Relaxed structures from a DFT study of an O vacancy in amorphous In-Ga oxide (In:Ga = 1:1)

They can include metastable forms and reference structures, such as a clean host or a free molecule. Learned potentials proposed many of the starting structures, and made any amorphous part.

A periodic cell (Ga36In36O107, charge +2), relaxed in r2SCAN:
179
Lattice="13.1439 0 0 0 13.1439 0 0 0 13.1439" pbc="T T T"
In 10.342 7.399 0.137
O 5.76 7.545 0.17
O 12.872 4.161 0.328
Ga 12.575 10.023 0.279
O 12.848 0.902 0.475
O 9.513 5.443 0.503
Ga 5.246 3.544 0.575
In 7.361 6.28 0.612
Ga 8.098 0.336 0.686
In 7.861 10.089 0.706
O 11.562 11.537 0.924
O 6.879 4.332 1.031
O 12.098 6.625 1.022
O 8.591 8.09 0.97
Ga 8.263 3.143 1.081
In 0.806 2.565 1.408
In 11.209 4.531 1.47
O 3.359 7.621 1.474
O 7.375 1.667 1.74
O 1.83 11.828 1.715
O 7.931 11.961 1.75
Ga 11.954 0.066 1.89
O 9.868 3.063 1.94
O 12.925 9.275 1.895
O 4.556 2.744 2.022
In 5.243 8.522 1.997
O 4.424 10.601 2.224
O 10.18 0.375 2.537
O 1.672 4.118 2.642
O 6.943 9.614 2.601
O 6.737 6.82 2.655
In 3.234 13.057 2.689
O 12.331 2.07 2.86
O 1.988 1.531 3.033
In 12.367 7.606 2.981
O 5.236 0.286 3.101
O 9.686 9.911 3.108
In 0.626 10.751 3.126
In 6.164 11.599 3.073
O 4.094 5.308 3.243
In 8.43 8.126 3.199
Ga 5.929 2.059 3.317
Ga 3.329 3.536 3.271
In 2.773 6.966 3.337
O 11.671 5.101 3.422
O 12.785 12.53 3.407
Ga 10.486 2.033 3.457
In 9.383 11.911 3.549
O 6.708 3.825 3.641
Ga 5.907 5.461 3.643
O 2.085 9.273 3.648
O 10.426 7.363 3.839
Ga 3.695 10.171 3.892
O 0.809 6.694 3.974
O 4.478 8.274 4.002
In 0.395 4.583 4.224
O 2.798 11.816 4.446
In 0.456 1.107 4.489
O 4.367 2.642 4.55
O 9.695 3.392 4.628
Ga 10.232 5.49 4.568
O 12.641 9.302 4.586
O 8.404 5.632 4.738
O 7.534 11.989 4.798
O 7.206 1.755 4.864
In 10.572 9.368 4.962
O 5.178 10.735 4.965
O 10.865 1.158 5.15
Ga 7.866 3.595 5.08
O 8.341 8.598 5.284
O 5.756 6.029 5.422
O 10.393 11.434 5.356
O 12.866 2.991 5.489
O 2.114 4.345 5.501
In 1.304 8.835 5.511
O 2.829 7.269 5.711
Ga 4.679 7.504 5.722
In 6.967 10.104 5.826
Ga 6.882 0.307 5.879
Ga 3.875 1.8 6.058
Ga 11.365 12.79 6.068
O 2.06 1.458 6.245
O 10.902 5.194 6.246
O 0.057 12.988 6.176
O 5.027 0.325 6.264
In 7.57 6.748 6.261
In 10.901 2.903 6.417
In 3.773 11.743 6.407
Ga 2.372 5.746 6.641
O 5.978 8.321 6.727
O 2.598 10.028 6.784
O 7.352 4.178 6.891
O 10.744 8.809 6.991
In 1.03 3.275 7.105
O 0.785 8.188 7.383
O 9.199 2.194 7.499
O 3.955 5.732 7.537
O 7.556 13.134 7.628
Ga 1.038 0.395 7.704
O 4.205 2.611 7.736
O 0.972 5.274 7.74
O 7.78 10.045 7.752
O 5.234 11.145 7.842
O 10.913 13.133 7.825
In 5.455 4.331 7.85
O 8.714 7.115 8.001
Ga 12.277 8.535 7.958
Ga 9.205 8.955 8
In 10.573 5.518 8.218
O 11.636 3.668 8.331
Ga 2.341 8.916 8.287
O 2.925 13.027 8.348
Ga 9.237 0.477 8.477
Ga 8.207 3.36 8.483
O 0.599 1.987 8.626
O 4.033 8.304 8.743
In 5.844 9.328 8.666
Ga 6.292 12.348 8.725
O 11.985 6.889 8.939
O 0.443 12.26 8.911
Ga 3.943 1.344 9.087
O 5.936 5.992 9.251
Ga 3.901 6.514 9.276
O 11.97 9.71 9.313
O 8.972 4.821 9.377
In 11.638 11.828 9.378
O 6.607 3.222 9.45
Ga 0.508 5.93 9.453
O 2.005 7.013 9.582
O 1.682 9.744 9.748
O 9.54 12.031 9.665
O 5.453 0.463 9.83
Ga 12.394 2.909 9.864
O 9.258 9.08 9.86
In 2.166 11.727 9.93
O 8.863 1.539 10.028
In 7.854 6.883 9.979
O 6.751 11.216 10.139
O 3.769 4.871 10.174
O 0.493 4.313 10.42
O 6.521 8.473 10.449
Ga 8.517 10.724 10.419
O 3.115 2.007 10.565
In 11.269 8.274 10.633
O 11.914 1.228 10.707
In 6.979 1.726 11.03
In 5.686 4.641 11.004
O 10.963 3.446 11.179
O 9.876 6.807 11.228
In 1.69 8.323 11.287
O 3.707 11.03 11.257
In 2.375 4.009 11.43
O 13.03 7.062 11.389
Ga 10.112 1.789 11.473
O 11.95 11.824 11.496
In 9.39 4.705 11.554
O 7.425 5.665 11.668
O 3.729 7.899 11.73
O 1.583 12.93 11.69
In 5.465 12.024 11.829
Ga 12.931 0.237 11.905
Ga 5.413 8.7 11.899
O 5.524 2.791 12.057
Ga 2.94 1.114 12.167
O 8.984 10.801 12.244
O 7.02 0.108 12.344
O 8.579 2.825 12.357
O 11.237 9.124 12.539
O 1.97 5.863 12.609
O 1.083 9.904 12.571
Ga 10.459 11.853 12.594
O 9.768 0.43 12.81
O 5.993 10.207 12.825
O 4.506 5.022 12.866
Ga 0.159 5.869 12.855
O 2.223 2.59 12.981
Ga 3.645 6.604 13.134
In 2.587 11.315 13.06
O 3.95 13.067 13.133

A periodic cell (Ga36In36O107, charge +2), relaxed in HSE06:
179
Lattice="13.1439 0 0 0 13.1439 0 0 0 13.1439" pbc="T T T"
In 10.35 7.393 0.13
O 5.876 7.66 0.188
Ga 12.57 10.014 0.278
O 12.858 4.163 0.354
O 12.852 0.882 0.483
O 9.536 5.446 0.487
Ga 5.302 3.589 0.596
In 7.362 6.287 0.611
Ga 8.069 0.319 0.665
In 7.817 10.069 0.671
O 11.571 11.533 0.906
O 12.102 6.633 1.028
O 8.623 8.094 0.979
Ga 8.298 3.122 1.072
O 6.947 4.338 1.06
In 0.802 2.546 1.408
In 11.203 4.545 1.481
O 3.399 7.588 1.493
O 7.389 1.662 1.724
O 1.899 11.781 1.724
O 7.926 11.944 1.729
Ga 11.963 0.051 1.9
O 9.894 3.056 1.938
O 12.925 9.271 1.896
O 4.576 2.783 2.022
In 5.266 8.502 2.021
O 4.468 10.565 2.244
O 10.197 0.352 2.558
O 6.967 9.614 2.589
O 1.68 4.069 2.651
O 6.754 6.82 2.669
In 3.226 13.046 2.733
O 12.333 2.04 2.863
O 1.95 1.478 3.018
In 12.373 7.608 2.987
O 5.232 0.275 3.067
O 9.712 9.91 3.135
In 0.645 10.733 3.101
In 6.173 11.595 3.059
In 8.458 8.15 3.18
Ga 5.914 2.054 3.323
Ga 3.354 3.564 3.272
O 4.095 5.325 3.295
In 2.779 6.979 3.347
O 11.664 5.086 3.433
O 12.816 12.502 3.393
Ga 10.492 2.023 3.456
In 9.382 11.897 3.542
O 6.676 3.825 3.675
Ga 5.919 5.475 3.665
O 2.093 9.277 3.67
O 10.437 7.36 3.843
O 0.821 6.671 3.924
Ga 3.714 10.166 3.893
O 4.471 8.269 4.011
In 0.4 4.575 4.204
In 0.441 1.103 4.482
O 4.333 2.603 4.535
O 2.83 11.801 4.464
O 9.679 3.377 4.625
Ga 10.228 5.493 4.576
O 12.656 9.275 4.591
O 8.404 5.616 4.766
O 7.535 11.983 4.782
O 7.188 1.742 4.854
In 10.597 9.375 4.97
O 5.197 10.721 4.975
Ga 7.856 3.583 5.086
O 10.865 1.164 5.156
O 8.337 8.597 5.261
O 10.409 11.437 5.341
O 5.766 6.049 5.442
O 12.851 3.001 5.473
O 2.082 4.353 5.507
In 1.318 8.86 5.528
O 2.831 7.272 5.743
Ga 4.679 7.514 5.724
In 6.984 10.099 5.807
Ga 6.87 0.297 5.869
Ga 3.86 1.793 6.066
Ga 11.359 12.796 6.069
O 5.014 0.312 6.248
In 7.578 6.782 6.24
O 0.048 13.012 6.172
O 2.046 1.481 6.261
O 10.873 5.189 6.258
In 10.885 2.908 6.401
In 3.795 11.722 6.408
Ga 2.373 5.736 6.647
O 5.974 8.338 6.72
O 2.601 10.029 6.796
O 7.334 4.125 6.895
O 10.727 8.815 6.997
In 0.983 3.288 7.096
O 0.77 8.209 7.381
O 9.221 2.195 7.525
O 3.936 5.666 7.568
O 7.55 13.135 7.616
Ga 1.03 0.412 7.701
O 4.239 2.59 7.735
O 7.766 10.049 7.731
O 0.977 5.275 7.753
O 10.898 13.102 7.823
In 5.469 4.311 7.861
O 5.211 11.152 7.875
O 8.668 7.134 8.001
Ga 12.26 8.528 7.958
Ga 9.186 8.961 8.007
In 10.589 5.497 8.227
O 11.644 3.663 8.305
Ga 2.339 8.903 8.289
O 2.909 13.036 8.351
Ga 9.232 0.47 8.479
Ga 8.208 3.359 8.484
O 0.587 2 8.618
In 5.829 9.33 8.647
O 4.03 8.28 8.727
Ga 6.299 12.35 8.723
O 11.98 6.884 8.945
O 0.427 12.268 8.9
Ga 3.943 1.334 9.08
O 5.917 5.969 9.261
Ga 3.895 6.495 9.272
O 11.958 9.697 9.315
O 8.976 4.833 9.359
In 11.631 11.813 9.372
O 6.619 3.235 9.468
Ga 0.512 5.942 9.457
O 2.004 7.027 9.586
O 1.688 9.753 9.737
O 9.542 12.021 9.657
O 5.454 0.467 9.822
Ga 12.374 2.91 9.851
O 9.245 9.086 9.859
In 2.147 11.737 9.909
O 8.843 1.52 10.034
In 7.829 6.885 9.966
O 6.759 11.226 10.131
O 3.755 4.917 10.271
O 0.47 4.319 10.408
O 6.479 8.462 10.421
Ga 8.517 10.731 10.425
O 3.119 2.014 10.553
In 11.267 8.27 10.633
O 11.907 1.252 10.726
In 6.969 1.749 11.035
In 5.687 4.67 11.026
O 10.934 3.455 11.138
O 9.892 6.813 11.226
O 3.678 11.059 11.233
In 1.694 8.358 11.276
In 2.32 3.971 11.388
O 13.069 7.063 11.406
Ga 10.096 1.794 11.463
In 9.391 4.721 11.546
O 11.924 11.844 11.482
O 7.442 5.684 11.66
O 1.56 12.938 11.67
O 3.712 7.924 11.79
In 5.444 12.047 11.79
Ga 12.912 0.242 11.905
Ga 5.409 8.718 11.899
Ga 2.918 1.117 12.146
O 5.542 2.84 12.073
O 8.984 10.793 12.248
O 6.988 0.131 12.328
O 8.59 2.837 12.348
O 11.252 9.104 12.532
O 1.979 5.772 12.65
O 1.077 9.917 12.571
Ga 10.448 11.859 12.597
O 9.746 0.428 12.803
O 5.987 10.256 12.772
O 4.664 5.138 12.941
Ga 0.167 5.863 12.873
O 2.181 2.581 12.95
In 2.566 11.35 13.024
Ga 3.598 6.585 13.137
O 3.941 13.074 13.079

A periodic cell (Ga36In36O107, charge +2), relaxed in r2SCAN:
179
Lattice="13.1439 0 0 0 13.1439 0 0 0 13.1439" pbc="T T T"
O 5.812 7.543 0.145
In 10.4 7.389 0.154
O 12.92 4.166 0.31
Ga 12.629 10.051 0.272
O 12.893 0.909 0.466
O 9.576 5.425 0.496
Ga 5.297 3.544 0.565
In 7.394 6.263 0.607
Ga 8.141 0.321 0.679
In 7.947 10.039 0.756
O 11.598 11.548 0.922
O 12.169 6.632 1.036
O 8.648 8.034 1.017
Ga 8.317 3.127 1.074
O 6.933 4.312 1.052
In 0.854 2.571 1.393
In 11.265 4.524 1.467
O 3.417 7.588 1.481
O 7.425 1.653 1.742
O 1.893 11.85 1.703
O 7.971 11.946 1.743
Ga 12.002 0.068 1.883
O 9.922 3.049 1.928
O 13.036 9.336 1.885
O 4.613 2.735 2.013
In 5.307 8.483 2.001
O 4.481 10.56 2.224
O 10.229 0.371 2.535
O 1.72 4.125 2.625
O 6.699 6.792 2.614
O 7.007 9.566 2.641
In 3.281 13.059 2.697
O 12.379 2.084 2.853
O 2.055 1.557 3.039
In 12.485 7.677 2.954
O 5.286 0.252 3.08
O 9.715 9.878 3.078
In 6.209 11.556 3.061
In 0.731 10.787 3.162
Ga 5.972 2.027 3.281
Ga 3.365 3.503 3.271
O 4.149 5.264 3.284
In 2.844 6.933 3.344
In 8.489 8.007 3.267
Ga 10.526 2.042 3.446
O 11.694 5.038 3.43
O 12.856 12.56 3.397
In 9.426 11.88 3.51
Ga 5.974 5.422 3.65
O 2.151 9.237 3.641
O 6.784 3.787 3.697
O 10.615 7.418 3.856
Ga 3.755 10.132 3.893
O 0.865 6.696 3.977
O 4.543 8.245 4.017
In 0.438 4.589 4.204
O 2.82 11.782 4.426
In 0.499 1.133 4.481
O 4.421 2.6 4.535
Ga 10.274 5.54 4.533
O 8.49 5.971 4.473
O 9.668 3.429 4.626
O 12.731 9.38 4.587
O 7.232 1.642 4.847
O 7.574 11.943 4.785
In 10.646 9.383 4.941
O 5.211 10.72 4.982
O 10.886 1.196 5.142
Ga 7.878 3.382 5.138
O 8.451 8.638 5.329
O 10.448 11.453 5.314
O 5.838 5.992 5.438
O 12.892 3.016 5.487
O 2.157 4.327 5.484
In 1.359 8.811 5.504
O 2.892 7.251 5.721
Ga 4.747 7.466 5.728
In 7.019 10.073 5.808
Ga 6.892 0.213 5.881
Ga 11.396 12.813 6.043
Ga 3.919 1.786 6.054
O 2.1 1.467 6.245
O 10.822 5.205 6.247
In 7.67 6.722 6.23
O 0.084 13.023 6.17
O 5.046 0.289 6.258
In 10.92 2.944 6.399
In 3.8 11.716 6.408
Ga 2.426 5.723 6.628
O 6.053 8.292 6.716
O 7.464 4.195 6.845
O 2.633 10.014 6.78
O 10.803 8.854 6.995
In 1.063 3.274 7.095
O 0.823 8.18 7.378
O 9.215 2.172 7.452
O 4.007 5.695 7.528
O 7.581 13.101 7.628
Ga 1.073 0.4 7.703
O 4.287 2.605 7.715
O 1.013 5.274 7.72
In 5.545 4.334 7.811
O 7.805 10.054 7.757
O 10.932 13.103 7.807
O 5.236 11.133 7.88
O 8.772 7.113 7.995
Ga 12.324 8.558 7.966
Ga 9.242 8.965 7.974
In 10.606 5.545 8.229
O 11.654 3.682 8.319
Ga 2.385 8.895 8.279
O 2.96 13.04 8.346
Ga 9.264 0.456 8.46
Ga 8.293 3.326 8.517
O 0.621 1.993 8.618
In 5.887 9.308 8.648
O 4.082 8.276 8.707
Ga 6.321 12.326 8.74
O 12.032 6.9 8.94
O 0.484 12.259 8.905
Ga 3.996 1.35 9.074
O 5.993 5.983 9.232
Ga 3.947 6.496 9.256
O 12.033 9.717 9.337
O 6.655 3.222 9.419
O 9.016 4.816 9.383
Ga 0.552 5.936 9.434
In 11.677 11.832 9.378
O 2.051 7.013 9.57
O 1.746 9.744 9.735
O 9.578 12.049 9.696
O 5.5 0.469 9.823
Ga 12.425 2.914 9.848
O 9.307 9.086 9.843
In 2.218 11.727 9.921
O 8.902 1.577 9.987
In 7.901 6.888 9.978
O 3.812 4.88 10.181
O 6.798 11.216 10.158
O 0.53 4.317 10.398
O 6.559 8.469 10.438
Ga 8.562 10.718 10.432
O 3.16 2.018 10.548
In 11.311 8.284 10.644
O 11.949 1.222 10.693
In 7.015 1.721 11.014
In 5.733 4.642 10.987
O 11.006 3.442 11.166
O 9.92 6.815 11.233
In 1.738 8.331 11.279
O 3.763 11.026 11.256
In 2.406 4.008 11.414
O 13.081 7.073 11.394
Ga 10.151 1.787 11.46
O 11.995 11.824 11.498
In 9.441 4.708 11.557
O 7.473 5.656 11.663
O 3.771 7.918 11.733
O 1.63 12.937 11.675
In 5.525 12.007 11.85
Ga 12.976 0.24 11.896
Ga 5.464 8.715 11.898
O 5.574 2.795 12.044
Ga 2.992 1.117 12.148
O 7.067 0.117 12.336
O 8.623 2.819 12.347
O 9.029 10.78 12.26
O 1.126 9.929 12.542
O 2.026 5.853 12.601
O 11.29 9.119 12.56
Ga 10.497 11.851 12.589
O 9.805 0.428 12.794
O 6.076 10.2 12.842
O 4.579 5.031 12.864
Ga 0.216 5.88 12.857
O 2.273 2.59 12.968
In 2.635 11.322 13.048
Ga 3.701 6.605 13.12
O 4.005 13.073 13.114

A periodic cell (Ga36In36O107, charge +2), relaxed in HSE06:
179
Lattice="13.1439 0 0 0 13.1439 0 0 0 13.1439" pbc="T T T"
In 10.409 7.382 0.15
O 5.953 7.679 0.165
O 12.904 4.165 0.337
Ga 12.625 10.039 0.273
O 12.894 0.888 0.473
O 9.603 5.426 0.479
Ga 5.351 3.591 0.584
In 7.393 6.269 0.609
Ga 8.107 0.299 0.658
In 7.888 10.009 0.712
O 11.605 11.541 0.903
O 12.176 6.64 1.042
O 8.684 8.034 1.035
Ga 8.349 3.102 1.067
O 7 4.316 1.077
In 0.849 2.551 1.392
In 11.258 4.534 1.48
O 3.458 7.552 1.498
O 7.435 1.643 1.729
O 1.963 11.799 1.714
O 7.967 11.921 1.72
Ga 12.007 0.05 1.891
O 9.943 3.039 1.93
O 13.039 9.33 1.886
O 4.632 2.777 2.011
In 5.33 8.46 2.025
O 4.527 10.521 2.243
O 10.245 0.346 2.558
O 1.728 4.077 2.632
O 6.705 6.786 2.621
O 7.033 9.562 2.629
In 3.271 13.047 2.743
O 12.381 2.059 2.857
O 5.282 0.238 3.044
O 2.019 1.506 3.025
In 12.501 7.68 2.961
In 6.221 11.549 3.046
O 9.746 9.872 3.113
In 0.748 10.769 3.143
Ga 5.957 2.019 3.28
Ga 3.387 3.528 3.273
O 4.147 5.279 3.341
In 8.519 8.029 3.257
Ga 10.531 2.03 3.447
O 11.688 5.026 3.441
In 2.854 6.948 3.358
O 12.888 12.535 3.38
In 9.425 11.859 3.5
O 6.753 3.784 3.73
Ga 5.984 5.432 3.672
O 2.164 9.236 3.66
O 0.882 6.673 3.932
O 10.65 7.426 3.876
Ga 3.775 10.126 3.892
O 4.54 8.237 4.027
In 0.445 4.581 4.183
O 2.848 11.764 4.445
In 0.482 1.13 4.472
O 4.387 2.558 4.517
Ga 10.282 5.562 4.54
O 8.507 6.004 4.467
O 9.648 3.416 4.627
O 12.758 9.373 4.594
O 7.21 1.626 4.835
O 7.572 11.937 4.769
In 10.678 9.394 4.95
O 5.228 10.705 4.992
O 10.885 1.205 5.149
Ga 7.865 3.356 5.143
O 8.449 8.647 5.316
O 10.461 11.459 5.299
O 12.876 3.029 5.471
O 2.128 4.336 5.489
O 5.858 6.013 5.458
In 1.381 8.842 5.524
Ga 4.753 7.475 5.731
O 2.899 7.255 5.756
In 7.034 10.075 5.798
Ga 6.878 0.2 5.87
Ga 11.387 12.822 6.044
Ga 3.904 1.778 6.061
O 5.032 0.276 6.242
In 7.683 6.766 6.206
O 0.073 13.049 6.163
O 2.087 1.488 6.261
O 10.78 5.204 6.259
In 10.903 2.954 6.383
In 3.821 11.693 6.408
Ga 2.43 5.713 6.634
O 6.05 8.309 6.711
O 7.442 4.14 6.85
O 2.637 10.015 6.801
O 10.791 8.858 7.001
In 1.02 3.286 7.083
O 0.811 8.198 7.376
O 9.236 2.171 7.478
O 3.989 5.629 7.561
O 7.575 13.101 7.614
Ga 1.061 0.417 7.699
O 4.321 2.583 7.712
O 1.022 5.274 7.734
O 7.795 10.054 7.743
In 5.559 4.315 7.825
O 10.916 13.073 7.806
O 5.224 11.138 7.901
O 8.737 7.126 7.992
Ga 12.311 8.551 7.966
Ga 9.228 8.969 7.981
In 10.613 5.532 8.237
O 11.656 3.685 8.294
Ga 2.383 8.877 8.286
O 2.943 13.046 8.348
Ga 9.259 0.45 8.462
Ga 8.291 3.327 8.515
O 0.604 2.007 8.607
In 5.873 9.309 8.631
O 4.08 8.254 8.697
Ga 6.328 12.328 8.737
O 12.027 6.895 8.944
O 0.465 12.266 8.891
Ga 3.995 1.339 9.065
O 5.976 5.962 9.244
Ga 3.945 6.478 9.254
O 12.018 9.704 9.338
O 6.666 3.234 9.438
O 9.017 4.826 9.368
Ga 0.554 5.947 9.436
In 11.668 11.817 9.371
O 2.051 7.026 9.574
O 1.747 9.749 9.726
O 9.577 12.035 9.684
O 5.5 0.472 9.815
Ga 12.4 2.916 9.832
O 9.292 9.085 9.843
In 2.194 11.734 9.898
O 8.88 1.556 9.994
In 7.881 6.894 9.968
O 6.804 11.226 10.149
O 3.801 4.929 10.283
O 0.506 4.322 10.383
O 6.519 8.46 10.412
Ga 8.558 10.721 10.434
O 3.161 2.024 10.531
In 11.312 8.279 10.646
O 11.938 1.244 10.707
In 7.003 1.746 11.02
In 5.739 4.676 11.011
O 10.976 3.448 11.127
O 9.939 6.818 11.232
O 3.729 11.056 11.228
In 1.742 8.364 11.271
Ga 10.133 1.789 11.45
In 2.35 3.968 11.367
O 13.12 7.072 11.41
O 11.965 11.842 11.483
In 9.443 4.721 11.551
O 7.494 5.678 11.657
O 1.602 12.945 11.653
O 3.756 7.937 11.797
In 5.497 12.036 11.804
Ga 12.951 0.244 11.895
Ga 5.459 8.736 11.898
Ga 2.964 1.121 12.124
O 5.587 2.848 12.058
O 7.03 0.141 12.321
O 8.633 2.828 12.339
O 9.026 10.765 12.262
O 1.12 9.94 12.543
O 2.032 5.761 12.64
O 11.305 9.098 12.553
Ga 10.482 11.85 12.591
O 9.778 0.42 12.786
O 6.059 10.258 12.785
O 2.227 2.582 12.935
O 4.747 5.157 12.943
Ga 0.221 5.871 12.875
In 2.613 11.358 13.012
Ga 3.645 6.58 13.124
O 3.991 13.082 13.056

A periodic cell (Ga36In36O107), relaxed in r2SCAN:
179
Lattice="13.1439 0 0 0 13.1439 0 0 0 13.1439" pbc="T T T"
In 10.5 7.444 0.196
O 5.82 7.594 0.213
O 3.79 12.746 0.179
O 12.999 3.997 0.285
Ga 12.779 9.962 0.391
Ga 5.378 3.533 0.536
In 2.739 10.786 0.457
Ga 8.007 0.354 0.616
O 12.701 0.89 0.569
O 9.549 5.508 0.565
In 7.469 6.386 0.661
In 8.042 10.142 0.805
O 11.38 11.396 0.872
O 6.93 4.418 1.025
O 12.187 6.441 0.968
Ga 8.291 3.198 1.071
O 8.734 8.149 1.076
O 0.902 11.239 1.272
In 0.847 2.455 1.409
O 3.389 7.56 1.395
In 11.342 4.417 1.5
O 7.376 1.722 1.7
In 3.727 0.92 1.778
O 7.926 12.046 1.772
Ga 11.943 12.898 1.819
O 9.872 3.059 1.902
O 4.714 2.736 1.997
In 5.251 8.467 2.029
O 12.451 9.058 1.993
O 4.189 10.477 2.083
O 10.317 0.418 2.549
O 1.878 0.979 2.587
O 6.856 9.69 2.623
O 6.775 6.891 2.689
O 1.82 3.791 2.778
O 12.335 2.743 2.884
O 5.29 0.359 3.048
In 6.064 11.627 3.017
In 12.319 7.321 3.064
O 9.594 10.028 3.146
In 0.382 10.463 3.159
Ga 6.085 2.113 3.317
O 4.167 5.405 3.262
In 2.704 6.959 3.287
In 8.409 8.224 3.286
Ga 10.605 2.106 3.42
O 12.678 12.373 3.427
O 11.566 5.277 3.455
O 1.98 8.999 3.496
O 6.757 3.897 3.64
In 9.354 12.04 3.578
Ga 5.985 5.542 3.692
Ga 3.309 3.86 3.839
O 0.821 6.354 3.831
Ga 3.522 10.112 3.801
O 10.354 7.468 4.005
O 4.426 8.315 4.03
In 0.287 4.261 4.169
In 1.249 0.116 4.324
O 2.223 11.364 4.406
O 4.507 2.662 4.553
O 9.691 3.52 4.584
Ga 10.148 5.559 4.638
O 12.668 9.222 4.737
O 7.49 11.984 4.748
O 7.356 1.805 4.812
O 8.314 5.714 4.806
O 4.97 10.892 4.8
In 10.586 9.471 4.946
O 10.759 1.253 5.122
Ga 7.882 3.691 5.11
O 8.194 8.705 5.329
O 10.452 11.543 5.335
O 2.282 4.289 5.419
O 5.716 6.081 5.453
In 1.428 8.971 5.537
O 2.72 7.208 5.698
Ga 7.082 0.349 5.839
O 2.613 0.69 5.839
O 12.801 3.255 5.847
Ga 4.559 7.488 5.776
In 6.76 10.199 5.854
Ga 11.453 12.935 5.973
Ga 4.112 1.763 6.066
O 0.146 12.999 6.098
O 5.288 0.341 6.279
In 7.485 6.863 6.324
In 10.833 2.979 6.381
O 10.691 5.196 6.373
In 3.741 11.916 6.359
Ga 2.368 5.622 6.672
O 5.835 8.403 6.737
O 2.789 10.05 6.767
O 7.269 4.199 6.908
O 10.735 8.936 6.977
O 0.834 8.37 7.408
Ga 1.18 0.591 7.516
O 7.807 13.08 7.513
O 9.254 2.328 7.58
O 3.952 5.897 7.579
O 5.365 11.199 7.643
O 4.176 2.626 7.705
In 0.676 3.18 7.674
O 7.743 10.059 7.742
O 10.999 0.111 7.767
O 1.033 5.246 7.883
Ga 12.287 8.647 7.911
In 5.351 4.384 7.969
O 8.682 7.175 8.019
Ga 9.19 9.006 7.962
O 2.966 13.106 8.221
In 10.649 5.575 8.331
Ga 2.389 9.033 8.285
Ga 9.332 0.547 8.483
Ga 8.194 3.521 8.461
O 11.818 3.726 8.637
Ga 6.402 12.431 8.561
In 5.847 9.423 8.699
O 12.013 7.021 8.862
O 4.035 8.444 8.903
O 0.441 12.604 8.85
Ga 4.035 1.291 9.119
O 5.819 0.829 9.347
O 5.972 6.133 9.28
O 12.052 9.789 9.313
In 11.695 11.887 9.292
O 9.055 4.867 9.441
Ga 3.96 6.611 9.447
O 6.669 3.404 9.504
Ga 0.582 5.978 9.635
O 2.022 7.147 9.65
O 9.583 12.042 9.591
O 1.833 9.997 9.722
O 9.296 9.127 9.818
In 2.129 11.984 9.883
In 7.887 7.074 10.04
O 8.931 1.55 10.07
O 3.854 4.799 10.083
O 6.74 11.326 10.057
Ga 12.269 3.236 10.387
Ga 8.507 10.758 10.363
O 3.035 2.021 10.484
O 0.719 4.184 10.475
O 6.566 8.646 10.508
In 11.361 8.27 10.613
O 3.936 12.725 10.707
O 11.93 1.446 10.855
In 6.975 1.713 10.939
In 5.749 4.73 11.013
O 12.837 6.625 11.242
In 2.29 8.604 11.203
O 9.845 6.922 11.268
O 11.909 11.952 11.413
In 2.622 3.848 11.536
O 4.037 7.394 11.466
Ga 10.047 1.846 11.581
O 10.903 3.587 11.563
In 9.31 4.84 11.633
O 7.413 5.805 11.707
O 1.44 12.905 11.677
Ga 2.983 0.782 11.939
O 3.902 10.026 11.944
In 5.416 11.827 11.861
Ga 12.884 0.294 11.974
O 5.564 2.802 12.002
Ga 5.408 8.778 11.973
O 9.003 10.781 12.176
O 6.843 0.146 12.346
O 8.515 2.87 12.347
O 11.45 9.094 12.496
Ga 10.442 11.845 12.503
O 2.025 5.667 12.622
O 1.26 9.371 12.745
O 9.686 0.416 12.792
O 4.502 4.916 12.848
Ga 0.209 5.716 12.776
O 6.266 10.239 12.904
O 2.517 2.242 13.095
Ga 3.643 6.493 13.093
